Relaxed structures from a DFT study of interstitial H near the interface of amorphous HfO2 on amorphous InGaZnO4

They can include metastable forms and reference structures, such as a clean host or a free molecule. Learned potentials proposed many of the starting structures, and made any amorphous part.

A periodic cell (Ga20HHf40In20O160Zn20, charge +1), relaxed in r2SCAN:
261
Lattice="11 0 0 0 11 0 0 0 26.3517" pbc="T T T"
O 6.045 8.397 0.023
O 7.838 1.037 0.058
In 1.778 9.332 0.242
O 5.12 0.078 0.486
O 4.354 5.698 0.453
Ga 0.878 4.369 0.722
O 3.447 8.218 0.825
In 9.472 2.206 0.897
O 10.377 5.625 0.908
Zn 5.235 2.029 1.041
O 0.268 7.97 1.097
O 7.579 9.762 1.546
Zn 7.015 7.604 1.625
O 7.195 5.487 1.716
O 0.762 10.31 1.832
In 1.875 1.075 1.944
In 4.831 9.592 1.885
In 9.703 9.615 1.859
O 0.773 2.889 1.998
O 1.854 5.392 1.991
Zn 7.267 0.603 2.081
O 3.669 2.168 2.233
O 6.665 2.457 2.326
Ga 9.004 5.547 2.276
In 3.644 6.607 2.328
O 8.836 7.508 2.305
Ga 0.652 6.787 2.47
O 9.261 0.838 2.619
O 9.221 3.677 2.654
O 5.405 7.774 2.806
Zn 2.935 3.786 2.908
Zn 6.196 4.235 2.883
O 3.187 10.461 2.877
O 1.942 7.833 3.213
O 5.843 10.907 3.413
O 4.511 4.877 3.465
Ga 1.577 9.632 3.597
O 10.458 5.947 3.65
Zn 4.207 0.955 3.755
In 0.109 3.87 3.807
Zn 8.136 2.491 3.875
O 10.362 9.339 3.926
O 1.212 0.66 4.104
O 7.696 6.032 4.544
In 9.161 7.646 4.532
In 10.186 0.418 4.609
O 1.998 4.043 4.601
In 5.834 7.242 4.791
O 3.709 6.846 4.91
Ga 6.842 10.426 4.854
O 6.752 3.315 5.027
O 7.335 8.709 4.986
O 8.163 0.738 5.225
O 10.186 2.67 5.205
O 3.727 1.767 5.421
O 2.064 9.471 5.454
In 3.669 4.83 5.559
Ga 7.275 4.844 5.893
In 2.014 0.649 6.108
Zn 5.418 2.199 6.085
Ga 3.003 8.027 6.09
O 5.971 0.118 6.337
O 5.651 5.641 6.321
O 9.932 7.549 6.489
O 10.955 10.77 6.504
O 4.768 8.487 6.692
Zn 0.409 8.825 6.788
Ga 10.627 3.083 6.955
Ga 7.732 1.008 7.097
O 0.08 4.794 7.433
O 8.346 4.913 7.395
O 1.846 7.441 7.377
Ga 4.873 10.156 7.472
O 0.992 1.95 7.617
O 3.299 4.513 7.579
Ga 9.767 6.124 7.593
O 6.46 2.28 7.708
Zn 5.539 6.984 7.744
O 3.142 10.742 7.716
O 9.188 2.19 7.773
Zn 1.754 5.626 8.085
O 8.45 10.614 8.066
In 10.393 0.411 8.45
O 7.192 7.28 8.687
O 0.593 9.546 8.837
In 7.794 3.489 8.929
O 5.742 10.417 9.048
Zn 2.014 2.287 9.177
Ga 4.197 4.537 9.272
O 4.507 6.447 9.271
O 10.251 6.693 9.338
In 7.558 9.202 9.257
Ga 2.375 10.007 9.259
Zn 5.494 1.399 9.445
O 3.927 2.68 9.556
O 6.092 4.482 10.024
O 3.636 8.905 9.998
O 2.397 5.397 10.112
Ga 10.892 8.351 10.08
O 2.145 0.474 10.291
O 7.171 1.967 10.273
O 10.089 0.94 10.418
Ga 3.147 7.144 10.546
O 9.016 3.979 10.59
In 6.328 6.6 10.557
O 9.265 9.05 10.607
Ga 9.627 5.703 10.784
O 1.33 2.761 10.959
O 1.386 7.9 11.077
O 6.484 8.775 11.095
Ga 4.914 9.844 11.098
O 5.059 0.67 11.314
In 8.299 0.647 11.353
Zn 0.643 0.605 11.566
In 3.386 1.838 11.576
Ga 1.699 4.417 11.641
O 8.176 6.437 11.628
Zn 6.758 3.339 11.703
O 10.992 5.218 11.915
O 4.542 6.745 11.889
O 3.486 3.914 12.151
In 9.861 3.224 12.437
In 8.562 8.441 12.549
O 0.278 9.939 12.562
O 4.215 9.404 12.773
O 7.919 2.161 12.886
Ga 4.463 5.22 12.885
Ga 1.043 8.311 12.962
O 8.066 10.499 13.021
O 10.759 1.545 13.2
O 6.19 4.525 13.156
O 2.63 1.005 13.321
O 2.002 6.674 13.445
O 10.375 7.476 13.372
Zn 5.499 8.232 13.468
O 1.156 3.905 13.593
Zn 7.763 5.791 13.723
O 7.203 7.619 13.856
Zn 10.248 10.703 13.936
O 9.372 4.586 13.992
Hf 0.207 5.71 14.127
Zn 3.264 10.308 14.134
Hf 1.414 2.108 14.455
Hf 7.413 0.957 14.609
O 4.252 5.497 14.718
O 1.838 8.835 14.74
O 5.642 2.239 15.047
Hf 2.982 7.11 15.258
O 4.701 8.198 15.317
Hf 5.673 4.219 15.378
O 8.955 10.864 15.382
O 0.659 0.303 15.506
O 8.417 2.342 15.717
O 7.337 5.199 15.71
O 6.083 10.812 15.713
O 2.865 2.597 15.842
O 1.636 5.635 15.828
O 0.08 2.782 15.936
O 10.185 5.989 15.924
O 3.334 10.722 16.035
Hf 9.182 4.24 16.204
Hf 4.512 1.241 16.495
Hf 9.992 1.134 16.561
Hf 5.855 9.015 16.749
Hf 1.299 9.72 16.687
O 7.519 7.992 16.932
O 2.399 7.825 17.137
O 10.803 8.234 17.127
O 5.369 4.251 17.315
Hf 0.587 6.384 17.435
Hf 1.754 3.324 17.472
O 10.874 4.311 17.678
O 10.491 10.576 17.801
O 5.088 7.372 17.893
O 5.862 1.458 18.012
O 8.3 4.577 17.987
Hf 6.759 6.083 18.111
Hf 9.045 8.714 18.137
O 9.326 1.947 18.3
O 3.471 2.245 18.253
O 2.269 10.224 18.324
O 5.102 9.894 18.491
O 7.961 10.364 18.525
O 1.027 1.932 18.64
O 2.107 5.123 18.555
Hf 3.54 8.461 18.948
Hf 5.224 3.186 19.106
O 8.113 7.149 19.206
Hf 9.809 3.737 19.319
O 10.576 6.13 19.33
Hf 9.717 0.383 19.625
Hf 2.557 0.804 19.646
Hf 6.352 0.249 19.691
O 5.839 5.239 19.678
O 1.685 7.752 19.706
O 9.992 8.939 19.979
O 6.839 2.5 20.16
O 4.56 1.219 20.375
Hf 1.358 5.742 20.356
O 0.556 0.121 20.599
O 8.653 4.75 20.595
O 4.314 7.561 20.643
O 3 9.875 20.583
O 4.14 3.787 20.748
O 0.429 4.005 20.723
O 9.743 2.146 20.753
O 8.136 0.168 20.88
Hf 9.235 6.682 20.931
Hf 0.821 9.097 21.051
O 2.271 1.947 21.366
O 6.036 9.922 21.367
Hf 4.628 5.63 21.509
Hf 7.439 3.587 21.742
O 0.154 7.03 21.76
O 7.869 7.831 21.845
Hf 0.39 2.218 21.881
O 2.539 5.922 21.964
Hf 4.302 9.197 22.074
Hf 4.103 2.282 22.28
O 6.445 5.281 22.284
Hf 7.987 9.789 22.364
O 10.089 9.568 22.566
O 2.141 8.681 22.676
O 4.017 0.085 22.932
O 6.113 2.381 22.858
O 8.9 5.699 22.913
O 8.625 2.946 23.239
O 4.133 4.253 23.165
O 5.051 7.637 23.291
Hf 1.504 6.92 23.445
O 0.616 0.81 23.477
O 0.336 3.398 23.516
Hf 7.208 6.793 23.6
O 8.519 0.161 23.99
O 7.412 8.79 24.11
H 2.806 9.235 24.112
O 3.209 2.127 24.229
Hf 9.656 4.413 24.338
Hf 10.385 10.436 24.402
O 6.092 0.234 24.567
Hf 7.259 1.969 24.575
O 0.049 6.028 24.604
O 2.924 6.303 24.685
Hf 4.1 0.395 24.934
O 5.833 5.787 24.875
O 0.585 8.64 24.888
O 3.424 9.343 24.885
Hf 1.152 2.079 25.04
Hf 4.016 4.303 25.143
O 8.425 6.376 25.331
Hf 4.506 7.338 25.467
O 5.457 2.87 25.643
O 8.183 3.59 25.619
Hf 7.268 10.017 25.791
O 10.725 0.841 25.918
O 10.709 3.381 25.944
Hf 10.149 7.294 25.895
O 2.246 3.709 25.98
O 9.309 9.289 25.961
O 2.336 0.544 26.163
Zn 6.996 5.011 26.227

A periodic cell (Ga20HHf40In20O160Zn20, charge +1), relaxed in r2SCAN:
261
Lattice="11 0 0 0 11 0 0 0 26.3517" pbc="T T T"
O 7.883 1.039 0.045
O 6.081 8.388 0.095
O 4.394 5.739 0.443
In 1.802 9.407 0.392
O 5.184 0.083 0.475
Ga 0.913 4.401 0.731
O 3.479 8.281 0.69
In 9.492 2.263 0.886
O 10.398 5.676 0.914
Zn 5.237 2.032 1.011
O 0.249 8.033 1.059
O 7.622 9.806 1.533
Zn 6.997 7.536 1.617
O 7.197 5.471 1.724
In 1.869 1.122 1.95
In 4.865 9.596 1.861
In 9.691 9.629 1.87
O 0.708 10.386 1.883
O 0.782 2.929 2.007
O 1.864 5.434 1.991
Zn 7.28 0.633 2.067
O 3.677 2.189 2.214
In 3.664 6.628 2.24
O 6.665 2.47 2.312
Ga 9.006 5.568 2.273
O 8.824 7.52 2.289
Ga 0.651 6.831 2.44
O 9.256 0.916 2.649
O 9.244 3.718 2.654
O 5.385 7.784 2.804
O 3.182 10.477 2.812
Zn 2.961 3.811 2.912
Zn 6.204 4.23 2.928
O 1.972 7.903 3.102
O 5.847 10.908 3.403
O 4.518 4.912 3.469
O 10.478 5.997 3.645
Ga 1.591 9.671 3.614
Zn 4.214 0.959 3.729
In 0.113 3.912 3.818
Zn 8.165 2.486 3.851
O 10.348 9.35 3.934
O 1.234 0.674 4.121
O 7.695 6.041 4.535
In 9.149 7.659 4.536
In 10.196 0.436 4.615
O 2.008 4.045 4.596
In 5.808 7.242 4.783
Ga 6.844 10.43 4.849
O 3.676 6.864 4.925
O 6.768 3.323 5.001
O 7.315 8.707 4.978
O 8.17 0.729 5.235
O 10.195 2.687 5.204
O 3.74 1.76 5.403
O 2.073 9.476 5.452
In 3.662 4.853 5.561
Ga 7.28 4.85 5.882
In 2.025 0.665 6.123
Zn 5.431 2.202 6.066
Ga 3.002 8.04 6.122
O 5.971 0.121 6.332
O 5.652 5.645 6.31
O 9.926 7.561 6.491
O 10.964 10.782 6.509
O 4.77 8.49 6.704
Zn 0.398 8.838 6.799
Ga 10.626 3.093 6.958
Ga 7.733 1.005 7.099
O 0.08 4.807 7.423
O 8.346 4.914 7.386
O 1.836 7.461 7.403
Ga 4.879 10.163 7.474
O 0.994 1.962 7.621
O 3.294 4.52 7.578
Ga 9.762 6.131 7.592
O 6.463 2.286 7.696
Zn 5.549 6.982 7.742
O 3.144 10.742 7.722
O 9.19 2.193 7.773
Zn 1.75 5.635 8.093
O 8.456 10.616 8.07
In 10.392 0.423 8.458
O 7.2 7.277 8.687
O 0.589 9.561 8.844
In 7.789 3.491 8.926
O 5.751 10.426 9.045
Zn 2.013 2.289 9.185
Ga 4.197 4.538 9.269
O 4.508 6.45 9.265
O 10.254 6.698 9.334
In 7.558 9.201 9.256
Ga 2.376 10.005 9.267
Zn 5.489 1.401 9.444
O 3.925 2.679 9.557
O 6.09 4.48 10.015
O 3.643 8.911 10.007
O 2.399 5.396 10.108
Ga 10.889 8.355 10.078
O 2.143 0.474 10.299
O 7.168 1.966 10.272
O 10.077 0.948 10.43
Ga 3.15 7.145 10.544
O 9.035 3.974 10.566
In 6.326 6.598 10.557
O 9.263 9.053 10.607
Ga 9.632 5.699 10.776
O 1.321 2.757 10.963
O 1.39 7.909 11.065
O 6.486 8.775 11.091
Ga 4.917 9.841 11.116
O 5.059 0.669 11.316
In 8.283 0.634 11.358
Zn 0.636 0.594 11.568
In 3.383 1.83 11.585
Ga 1.704 4.413 11.636
O 8.178 6.427 11.617
Zn 6.737 3.317 11.707
O 0 5.216 11.901
O 4.541 6.743 11.882
O 3.487 3.91 12.142
In 9.865 3.2 12.407
In 8.563 8.434 12.548
O 0.275 9.936 12.565
O 4.231 9.406 12.795
O 7.915 2.149 12.886
Ga 4.455 5.222 12.883
Ga 1.05 8.312 12.956
O 8.055 10.487 13.029
O 6.175 4.511 13.145
O 10.76 1.533 13.205
O 2.638 0.992 13.334
O 10.378 7.474 13.349
O 2.009 6.681 13.425
Zn 5.512 8.236 13.493
O 1.163 3.896 13.585
Zn 7.757 5.765 13.695
O 7.208 7.597 13.845
O 9.377 4.564 13.963
Zn 10.26 10.688 13.957
Hf 0.205 5.707 14.097
Zn 3.263 10.3 14.159
Hf 1.407 2.101 14.45
Hf 7.41 0.943 14.617
O 4.243 5.496 14.715
O 1.84 8.838 14.741
O 5.64 2.231 15.058
Hf 2.976 7.118 15.255
O 4.704 8.19 15.331
Hf 5.657 4.211 15.382
O 8.956 10.849 15.393
O 0.66 0.28 15.527
O 8.42 2.324 15.722
O 7.332 5.177 15.669
O 6.078 10.806 15.727
O 2.861 2.582 15.844
O 1.615 5.649 15.782
O 0.083 2.75 15.934
O 10.161 5.993 15.882
O 3.341 10.696 16.075
Hf 9.169 4.232 16.17
Hf 4.505 1.238 16.512
Hf 9.991 1.114 16.577
Hf 1.315 9.712 16.724
Hf 5.825 9.021 16.78
O 7.5 8.021 16.937
O 2.382 7.822 17.137
O 10.784 8.246 17.111
O 5.376 4.25 17.323
Hf 0.555 6.386 17.376
Hf 1.74 3.295 17.467
O 10.861 4.306 17.632
O 10.48 10.576 17.847
O 5.068 7.378 17.916
O 5.837 1.427 18.029
O 8.292 4.588 17.954
Hf 6.742 6.091 18.119
Hf 9.034 8.726 18.146
O 9.32 1.952 18.309
O 3.456 2.246 18.267
O 2.271 10.219 18.381
O 2.107 5.113 18.48
O 5.098 9.88 18.554
O 7.958 10.372 18.565
O 1.013 1.927 18.666
Hf 3.537 8.462 19.019
Hf 5.216 3.175 19.119
O 8.104 7.156 19.195
Hf 9.79 3.762 19.279
O 10.567 6.122 19.268
Hf 6.301 0.224 19.739
Hf 9.672 0.411 19.652
Hf 2.532 0.801 19.701
O 5.841 5.27 19.683
O 1.666 7.757 19.713
O 9.98 8.884 20.009
O 6.841 2.453 20.138
Hf 1.373 5.739 20.257
O 4.538 1.205 20.376
O 0.498 0.133 20.632
O 8.638 4.761 20.562
O 0.412 4.02 20.664
O 4.263 7.571 20.68
O 2.918 9.86 20.711
O 9.66 2.203 20.791
O 4.216 3.771 20.781
O 8.105 0.14 20.92
Hf 9.255 6.676 20.902
Hf 0.771 9.084 21.084
O 2.257 1.996 21.385
Hf 4.732 5.667 21.54
O 5.977 9.899 21.48
Hf 7.544 3.475 21.716
O 0.174 6.94 21.713
O 7.894 7.814 21.845
Hf 0.375 2.297 21.872
O 2.583 5.758 21.858
Hf 4.126 2.3 22.312
O 6.555 5.17 22.275
Hf 4.209 9.197 22.273
Hf 7.908 9.755 22.385
O 10.105 9.547 22.641
O 2.019 8.533 22.754
O 3.997 0.198 22.856
O 6.165 2.381 22.857
O 8.985 5.699 22.895
O 5.118 7.367 23.098
O 4.189 4.265 23.198
O 8.696 2.945 23.304
Hf 1.595 6.662 23.311
O 0.576 0.908 23.467
O 0.427 3.508 23.502
Hf 7.244 6.719 23.554
O 8.453 0.179 23.963
O 7.286 8.761 24.12
H 1.36 8.97 24.123
O 3.26 2.128 24.291
Hf 9.678 4.454 24.367
Hf 10.309 10.589 24.401
O 3.96 9.256 24.524
O 6.089 0.313 24.582
Hf 7.269 2.014 24.606
O 0.103 6.138 24.612
O 2.994 6.284 24.663
Hf 4.101 0.242 24.884
O 5.904 5.808 24.889
O 0.747 8.981 24.925
Hf 1.22 2.135 25.021
Hf 4.054 4.344 25.167
O 8.484 6.317 25.31
Hf 4.586 7.405 25.342
O 5.591 3.038 25.718
O 8.264 3.593 25.684
Hf 7.236 10.031 25.791
O 10.766 0.928 25.938
O 10.777 3.443 25.927
Hf 10.115 7.302 25.884
O 9.323 9.291 25.88
O 2.296 3.727 26.017
O 2.377 0.464 26.15
Zn 6.901 4.876 26.275

A periodic cell (Ga20HHf40In20O160Zn20, net moment 1 μB), relaxed in r2SCAN:
261
Lattice="11 0 0 0 11 0 0 0 26.3517" pbc="T T T"
O 7.886 1.035 0.031
O 6.073 8.374 0.061
In 1.735 9.297 0.271
O 5.18 0.068 0.44
O 4.378 5.703 0.408
Ga 0.864 4.334 0.714
O 3.463 8.258 0.652
In 9.522 2.172 0.913
O 10.35 5.577 0.862
Zn 5.239 2.013 1.005
O 0.233 7.939 1.106
O 7.608 9.78 1.513
Zn 6.986 7.518 1.604
O 7.181 5.438 1.704
In 4.842 9.575 1.829
O 0.731 10.294 1.832
In 1.866 1.043 1.926
In 9.685 9.576 1.873
O 0.733 2.839 1.97
O 1.844 5.37 1.964
Zn 7.276 0.599 2.078
O 3.652 2.149 2.178
Ga 8.995 5.519 2.246
In 3.659 6.585 2.212
O 6.652 2.43 2.316
O 8.808 7.477 2.269
Ga 0.674 6.773 2.486
O 9.269 0.823 2.624
O 9.222 3.66 2.649
O 5.368 7.759 2.775
O 3.188 10.446 2.815
Zn 2.963 3.769 2.907
Zn 6.211 4.202 2.942
O 2.007 7.843 3.109
O 4.507 4.892 3.437
O 5.836 10.874 3.387
O 10.461 5.94 3.627
Ga 1.601 9.619 3.592
Zn 4.212 0.935 3.72
In 0.104 3.847 3.799
Zn 8.154 2.461 3.879
O 10.359 9.294 3.923
O 1.218 0.622 4.086
O 7.675 6.012 4.511
In 9.134 7.618 4.525
In 10.188 0.383 4.61
O 1.996 4.016 4.575
In 5.789 7.22 4.768
Ga 6.826 10.407 4.844
O 3.669 6.823 4.944
O 6.745 3.314 4.989
O 7.305 8.684 4.957
O 8.156 0.717 5.21
O 10.186 2.641 5.197
O 3.72 1.742 5.383
O 2.066 9.441 5.439
In 3.661 4.807 5.561
Ga 7.27 4.837 5.878
In 2.011 0.638 6.103
Zn 5.402 2.2 6.068
Ga 2.998 8.014 6.13
O 5.962 0.111 6.325
O 5.649 5.631 6.315
O 9.923 7.541 6.478
O 10.959 10.759 6.504
O 4.765 8.48 6.702
Zn 0.393 8.819 6.793
Ga 10.623 3.075 6.949
Ga 7.724 1.003 7.084
O 0.076 4.79 7.417
O 8.339 4.912 7.38
O 1.829 7.455 7.419
Ga 4.871 10.153 7.471
O 0.986 1.942 7.622
O 3.28 4.505 7.59
Ga 9.762 6.118 7.587
O 6.451 2.28 7.688
Zn 5.553 6.975 7.737
O 3.135 10.734 7.713
O 9.179 2.188 7.767
Zn 1.742 5.624 8.092
O 8.45 10.61 8.053
In 10.384 0.418 8.457
O 7.199 7.28 8.695
O 0.584 9.56 8.849
In 7.783 3.496 8.916
O 5.737 10.421 9.05
Zn 2.014 2.285 9.178
Ga 4.19 4.538 9.273
O 4.503 6.454 9.267
O 10.259 6.687 9.333
In 7.56 9.206 9.261
Ga 2.371 10.007 9.261
Zn 5.485 1.399 9.43
O 3.924 2.675 9.564
O 6.08 4.487 10.031
O 3.635 8.911 10.008
O 2.397 5.395 10.124
Ga 10.893 8.345 10.076
O 2.155 0.472 10.305
O 7.153 1.985 10.265
O 10.06 0.955 10.433
Ga 3.146 7.146 10.543
O 9.024 3.979 10.572
In 6.325 6.601 10.555
O 9.269 9.042 10.616
Ga 9.632 5.701 10.777
O 1.327 2.75 10.972
O 1.387 7.904 11.082
O 6.484 8.777 11.108
Ga 4.912 9.848 11.104
In 8.246 0.626 11.334
O 5.08 0.672 11.327
Zn 0.628 0.624 11.554
In 3.396 1.828 11.582
Ga 1.701 4.409 11.644
O 8.178 6.426 11.631
Zn 6.722 3.332 11.698
O 10.994 5.216 11.917
O 4.54 6.751 11.896
O 3.493 3.909 12.152
In 9.836 3.21 12.412
In 8.556 8.436 12.549
O 0.306 9.971 12.579
O 4.211 9.414 12.784
O 7.899 2.155 12.881
Ga 4.457 5.223 12.887
Ga 1.048 8.333 12.961
O 8.101 10.504 13.043
O 10.766 1.569 13.223
O 6.181 4.52 13.163
O 2.666 1.024 13.355
O 10.382 7.491 13.367
O 2.002 6.7 13.458
Zn 5.493 8.222 13.453
O 1.191 3.93 13.602
Zn 7.76 5.783 13.693
O 7.196 7.612 13.85
Zn 10.218 10.72 13.915
O 9.381 4.587 13.982
Hf 0.211 5.723 14.114
Zn 3.268 10.315 14.156
Hf 1.423 2.13 14.45
Hf 7.417 0.976 14.614
O 4.247 5.512 14.722
O 1.839 8.856 14.757
O 5.651 2.262 15.067
Hf 2.976 7.128 15.267
O 4.696 8.208 15.312
Hf 5.671 4.242 15.386
O 8.958 10.88 15.4
O 0.673 0.323 15.525
O 8.433 2.362 15.707
O 7.341 5.212 15.687
O 6.077 10.837 15.716
O 1.641 5.649 15.838
O 2.876 2.61 15.854
O 0.101 2.804 15.94
O 10.191 6.02 15.908
O 3.351 10.716 16.077
Hf 9.184 4.27 16.184
Hf 4.512 1.266 16.509
Hf 10.007 1.159 16.55
Hf 5.811 9.049 16.747
Hf 1.305 9.742 16.701
O 7.497 8.063 16.904
O 2.393 7.85 17.15
O 10.793 8.265 17.13
O 5.38 4.291 17.332
Hf 0.59 6.413 17.432
Hf 1.758 3.351 17.471
O 10.885 4.35 17.655
O 10.471 10.612 17.815
O 5.085 7.415 17.913
O 5.853 1.486 18.021
O 8.309 4.617 17.962
Hf 6.739 6.108 18.124
Hf 9.013 8.765 18.088
O 9.33 1.997 18.285
O 3.468 2.275 18.265
O 2.23 10.25 18.371
O 5.089 9.935 18.513
O 7.95 10.421 18.537
O 2.113 5.145 18.559
O 1.025 1.987 18.672
Hf 3.535 8.507 19
Hf 5.21 3.228 19.137
O 8.132 7.186 19.171
Hf 9.826 3.783 19.293
O 10.595 6.13 19.331
Hf 9.661 0.447 19.611
Hf 6.32 0.279 19.703
Hf 2.566 0.838 19.674
O 5.837 5.299 19.689
O 1.653 7.78 19.707
O 9.957 8.967 19.946
O 6.837 2.5 20.147
O 4.56 1.266 20.367
Hf 1.388 5.761 20.365
O 8.62 4.766 20.533
O 0.498 0.169 20.6
O 3.019 9.905 20.632
O 0.424 4.039 20.738
O 4.269 7.599 20.657
O 9.681 2.216 20.764
O 4.147 3.834 20.776
O 8.117 0.178 20.905
Hf 9.251 6.655 20.904
Hf 0.693 9.128 20.964
O 2.265 1.981 21.377
O 6.031 9.914 21.415
Hf 4.685 5.708 21.579
Hf 7.537 3.512 21.733
O 0.157 7.05 21.758
O 7.92 7.815 21.839
Hf 0.378 2.229 21.869
O 2.542 5.979 21.992
Hf 4.316 9.227 22.191
Hf 4.12 2.322 22.308
O 6.521 5.188 22.269
Hf 7.962 9.771 22.369
O 10.108 9.548 22.553
O 2.052 8.759 22.68
O 4.035 0.207 22.823
O 6.147 2.41 22.857
O 8.967 5.627 22.861
O 5.117 7.38 23.074
O 4.139 4.285 23.197
O 8.688 2.883 23.28
O 0.632 0.778 23.446
H 1.951 9.379 23.416
O 0.391 3.373 23.517
Hf 1.482 6.88 23.491
Hf 7.255 6.716 23.551
O 8.522 0.106 23.983
O 7.283 8.763 24.081
O 3.261 2.103 24.28
Hf 9.661 4.393 24.368
Hf 10.37 10.431 24.402
O 6.12 0.288 24.545
O 3.937 9.25 24.467
Hf 7.27 2.001 24.598
O 0.088 5.981 24.62
O 2.941 6.327 24.685
Hf 4.121 0.229 24.861
O 5.891 5.817 24.864
O 0.64 8.608 24.858
Hf 1.201 2.045 25.003
Hf 4.006 4.327 25.171
O 8.479 6.336 25.255
Hf 4.584 7.405 25.315
O 8.212 3.606 25.633
O 5.557 3.025 25.702
Hf 7.26 10.013 25.776
O 10.78 0.796 25.906
O 10.732 3.322 25.916
Hf 10.139 7.259 25.888
O 9.307 9.237 25.899
O 2.248 3.686 25.985
O 2.369 0.362 26.083
Zn 6.85 4.862 26.261
